Relaxed structures: Ag2CdGeSe4

In Ag2CdGeSe4, one Ag atom in 10 was replaced by Ni, Au or Pb. All runs used one cell of 40 atoms, in which the atoms and the lattice relaxed.

Ag2CdGeSe4 (I-42m), relaxed in r2SCAN+rVV10 (our DFT code):
{"group": "I-42m", "cell": {"a": 5.859, "c": 12.116}, "sites": [["Ag", "4d", 0, 0.5, 0.25], ["Cd", "2a", 0, 0, 0], ["Ge", "2b", 0, 0, 0.5], ["Se", "8i", 0.2286, 0.2286, 0.6189]]}

Ag2CdGeSe4 (I-42m), relaxed in r2SCANh (VASP):
{"group": "I-42m", "cell": {"a": 5.871, "c": 12.202}, "sites": [["Ag", "4d", 0, 0.5, 0.25], ["Cd", "2a", 0, 0, 0], ["Ge", "2b", 0, 0, 0.5], ["Se", "8i", 0.2275, 0.2275, 0.6178]]}

Ni substituting for Ag in Ag2CdGeSe4 (I-42m), 1 in 10, spin-polarized, relaxed in r2SCAN (our DFT code):
{"group": "I-4", "cell": {"a": 13.156, "c": 12.033}, "sites": [["Ag", "2b", 0, 0, 0.5], ["Ag", "8g", 0.1008, 0.6988, 0.5044], ["Ag", "8g", 0.1075, 0.7025, 0.0084], ["Cd", "2c", 0, 0.5, 0.25], ["Cd", "8g", 0.0996, 0.1988, 0.7589], ["Ge", "2d", 0, 0.5, 0.75], ["Ge", "8g", 0.1004, 0.1966, 0.2453], ["Ni", "2a", 0, 0, 0], ["Se", "8g", 0.0322, 0.8581, 0.1169], ["Se", "8g", 0.0394, 0.3628, 0.8726], ["Se", "8g", 0.0519, 0.3333, 0.3653], ["Se", "8g", 0.0605, 0.854, 0.6339], ["Se", "8g", 0.2404, 0.2489, 0.1333]]}

Ni substituting for Ag in Ag2CdGeSe4 (I-42m), 1 in 10, spin-polarized, relaxed in PBEsol (our DFT code):
{"group": "I-4", "cell": {"a": 13.093, "c": 11.804}, "sites": [["Ag", "2b", 0, 0, 0.5], ["Ag", "8g", 0.0987, 0.699, 0.5019], ["Ag", "8g", 0.1049, 0.7045, 0.006], ["Cd", "2c", 0, 0.5, 0.25], ["Cd", "8g", 0.0997, 0.1986, 0.7583], ["Ge", "2d", 0, 0.5, 0.75], ["Ge", "8g", 0.1001, 0.1969, 0.2458], ["Ni", "2a", 0, 0, 0], ["Se", "8g", 0.0335, 0.8596, 0.1144], ["Se", "8g", 0.0416, 0.3618, 0.8753], ["Se", "8g", 0.0545, 0.3361, 0.3687], ["Se", "8g", 0.0594, 0.8533, 0.6308], ["Se", "8g", 0.2413, 0.2495, 0.1305]]}

Ni substituting for Ag in Ag2CdGeSe4 (I-42m), 1 in 10, spin-polarized, relaxed in r2SCAN+rVV10 (our DFT code):
{"group": "I-4", "cell": {"a": 13.081, "c": 11.957}, "sites": [["Ag", "2b", 0, 0, 0.5], ["Ag", "8g", 0.1023, 0.6981, 0.507], ["Ag", "8g", 0.1103, 0.7022, 0.0105], ["Cd", "2c", 0, 0.5, 0.25], ["Cd", "8g", 0.0997, 0.1987, 0.7603], ["Ge", "2d", 0, 0.5, 0.75], ["Ge", "8g", 0.1001, 0.1966, 0.2453], ["Ni", "2a", 0, 0, 0], ["Se", "8g", 0.0321, 0.8579, 0.1159], ["Se", "8g", 0.0369, 0.362, 0.8736], ["Se", "8g", 0.0499, 0.3329, 0.3658], ["Se", "8g", 0.0599, 0.8541, 0.6339], ["Se", "8g", 0.2408, 0.2498, 0.1336]]}

Au substituting for Ag in Ag2CdGeSe4 (I-42m), 1 in 10, relaxed in r2SCAN (our DFT code):
{"group": "I-4", "cell": {"a": 13.185, "c": 12.157}, "sites": [["Ag", "2b", 0, 0, 0.5], ["Ag", "8g", 0.0996, 0.7008, 0.5003], ["Ag", "8g", 0.1005, 0.699, 0], ["Au", "2a", 0, 0, 0], ["Cd", "2c", 0, 0.5, 0.25], ["Cd", "8g", 0.0998, 0.1998, 0.7515], ["Ge", "2d", 0, 0.5, 0.75], ["Ge", "8g", 0.1001, 0.1996, 0.2488], ["Se", "8g", 0.0367, 0.8467, 0.1289], ["Se", "8g", 0.0458, 0.3635, 0.869], ["Se", "8g", 0.0541, 0.3364, 0.3676], ["Se", "8g", 0.0627, 0.8547, 0.6324], ["Se", "8g", 0.2377, 0.2461, 0.1316]]}

Au substituting for Ag in Ag2CdGeSe4 (I-42m), 1 in 10, relaxed in PBEsol (our DFT code):
{"group": "I-4", "cell": {"a": 13.133, "c": 11.913}, "sites": [["Ag", "2b", 0, 0, 0.5], ["Ag", "8g", 0.0996, 0.7006, 0.5004], ["Ag", "8g", 0.1005, 0.6992, 0.9998], ["Au", "2a", 0, 0, 0], ["Cd", "2c", 0, 0.5, 0.25], ["Cd", "8g", 0.0999, 0.2001, 0.7509], ["Ge", "2d", 0, 0.5, 0.75], ["Ge", "8g", 0.0999, 0.1998, 0.2491], ["Se", "8g", 0.0384, 0.8469, 0.1266], ["Se", "8g", 0.0462, 0.362, 0.8717], ["Se", "8g", 0.0537, 0.338, 0.3708], ["Se", "8g", 0.0614, 0.8542, 0.6295], ["Se", "8g", 0.2386, 0.2466, 0.1287]]}

Au substituting for Ag in Ag2CdGeSe4 (I-42m), 1 in 10, relaxed in r2SCAN+rVV10 (our DFT code):
{"group": "I-4", "cell": {"a": 13.109, "c": 12.082}, "sites": [["Ag", "2b", 0, 0, 0.5], ["Ag", "8g", 0.0998, 0.7012, 0.5009], ["Ag", "8g", 0.1011, 0.6982, 0.0001], ["Au", "2a", 0, 0, 0], ["Cd", "2c", 0, 0.5, 0.25], ["Cd", "8g", 0.1, 0.1998, 0.7519], ["Ge", "2d", 0, 0.5, 0.75], ["Ge", "8g", 0.1, 0.1996, 0.2486], ["Se", "8g", 0.037, 0.8463, 0.128], ["Se", "8g", 0.0457, 0.3633, 0.8696], ["Se", "8g", 0.0534, 0.3363, 0.368], ["Se", "8g", 0.0622, 0.8549, 0.6325], ["Se", "8g", 0.2379, 0.2463, 0.1312]]}

Au substituting for Ag in Ag2CdGeSe4 (I-42m), 1 in 10, relaxed in HSE06 (VASP):
{"group": "I-4", "cell": {"a": 13.186, "c": 12.214}, "sites": [["Ag", "2b", 0, 0, 0.5], ["Ag", "8g", 0.0993, 0.7005, 0.5004], ["Ag", "8g", 0.1007, 0.6994, 0.0002], ["Au", "2a", 0, 0, 0], ["Cd", "2c", 0, 0.5, 0.25], ["Cd", "8g", 0.0999, 0.1998, 0.7515], ["Ge", "2d", 0, 0.5, 0.75], ["Ge", "8g", 0.1001, 0.1994, 0.2486], ["Se", "8g", 0.036, 0.8469, 0.1299], ["Se", "8g", 0.0453, 0.3639, 0.868], ["Se", "8g", 0.0544, 0.3357, 0.3664], ["Se", "8g", 0.0632, 0.8548, 0.6335], ["Se", "8g", 0.2371, 0.246, 0.1326]]}

Au substituting for Ag in Ag2CdGeSe4 (I-42m), 1 in 10, relaxed in r2SCANh (VASP):
{"group": "I-4", "cell": {"a": 13.135, "c": 12.168}, "sites": [["Ag", "2b", 0, 0, 0.5], ["Ag", "8g", 0.0994, 0.7007, 0.5006], ["Ag", "8g", 0.1008, 0.6988, 0.0002], ["Au", "2a", 0, 0, 0], ["Cd", "2c", 0, 0.5, 0.25], ["Cd", "8g", 0.0999, 0.1997, 0.7517], ["Ge", "2d", 0, 0.5, 0.75], ["Ge", "8g", 0.1002, 0.1994, 0.2485], ["Se", "8g", 0.0362, 0.8466, 0.1293], ["Se", "8g", 0.0454, 0.3638, 0.8685], ["Se", "8g", 0.0541, 0.3358, 0.3668], ["Se", "8g", 0.0629, 0.8549, 0.6332], ["Se", "8g", 0.2374, 0.2461, 0.1321]]}

Pb substituting for Ag in Ag2CdGeSe4 (I-42m), 1 in 10, relaxed in r2SCAN (our DFT code):
{"group": "I-4", "cell": {"a": 13.242, "c": 12.362}, "sites": [["Ag", "2b", 0, 0, 0.5], ["Ag", "8g", 0.0919, 0.7063, 0.9945], ["Ag", "8g", 0.0978, 0.6963, 0.494], ["Cd", "2c", 0, 0.5, 0.25], ["Cd", "8g", 0.0987, 0.2087, 0.7349], ["Ge", "2d", 0, 0.5, 0.75], ["Ge", "8g", 0.1023, 0.2032, 0.259], ["Pb", "2a", 0, 0, 0], ["Se", "8g", 0.0453, 0.8358, 0.1513], ["Se", "8g", 0.0495, 0.3624, 0.8651], ["Se", "8g", 0.0597, 0.3435, 0.3735], ["Se", "8g", 0.0646, 0.8521, 0.6249], ["Se", "8g", 0.2317, 0.2427, 0.1283]]}

Pb substituting for Ag in Ag2CdGeSe4 (I-42m), 1 in 10, relaxed in PBEsol (our DFT code):
{"group": "I-4", "cell": {"a": 13.173, "c": 12.124}, "sites": [["Ag", "2b", 0, 0, 0.5], ["Ag", "8g", 0.0921, 0.7081, 0.992], ["Ag", "8g", 0.0966, 0.6964, 0.4935], ["Cd", "2c", 0, 0.5, 0.25], ["Cd", "8g", 0.0982, 0.2077, 0.7357], ["Ge", "2d", 0, 0.5, 0.75], ["Ge", "8g", 0.1032, 0.2043, 0.2599], ["Pb", "2a", 0, 0, 0], ["Se", "8g", 0.0458, 0.8344, 0.15], ["Se", "8g", 0.0508, 0.3609, 0.8678], ["Se", "8g", 0.0607, 0.346, 0.3772], ["Se", "8g", 0.0633, 0.8517, 0.6219], ["Se", "8g", 0.2336, 0.2446, 0.1258]]}

Pb substituting for Ag in Ag2CdGeSe4 (I-42m), 1 in 10, relaxed in r2SCAN+rVV10 (our DFT code):
{"group": "I-4", "cell": {"a": 13.129, "c": 12.295}, "sites": [["Ag", "2b", 0, 0, 0.5], ["Ag", "8g", 0.087, 0.7154, 0.9948], ["Ag", "8g", 0.0967, 0.6925, 0.4892], ["Cd", "2c", 0, 0.5, 0.25], ["Cd", "8g", 0.0972, 0.2095, 0.7316], ["Ge", "2d", 0, 0.5, 0.75], ["Ge", "8g", 0.1039, 0.2041, 0.2619], ["Pb", "2a", 0, 0, 0], ["Se", "8g", 0.0446, 0.8389, 0.1562], ["Se", "8g", 0.0505, 0.3609, 0.8653], ["Se", "8g", 0.0645, 0.3468, 0.3759], ["Se", "8g", 0.0659, 0.8499, 0.6206], ["Se", "8g", 0.2315, 0.2417, 0.1275]]}

Pb substituting for Ag in Ag2CdGeSe4 (I-42m), 1 in 10, relaxed in HSE06 (VASP):
{"group": "I-4", "cell": {"a": 13.254, "c": 12.409}, "sites": [["Ag", "2b", 0, 0, 0.5], ["Ag", "8g", 0.0944, 0.7051, 0.9946], ["Ag", "8g", 0.099, 0.6967, 0.4964], ["Cd", "2c", 0, 0.5, 0.25], ["Cd", "8g", 0.0984, 0.207, 0.7376], ["Ge", "2d", 0, 0.5, 0.75], ["Ge", "8g", 0.1025, 0.2039, 0.2588], ["Pb", "2a", 0, 0, 0], ["Se", "8g", 0.043, 0.8354, 0.1506], ["Se", "8g", 0.0481, 0.3621, 0.8646], ["Se", "8g", 0.0584, 0.3426, 0.3728], ["Se", "8g", 0.0652, 0.853, 0.6269], ["Se", "8g", 0.2322, 0.2437, 0.1308]]}
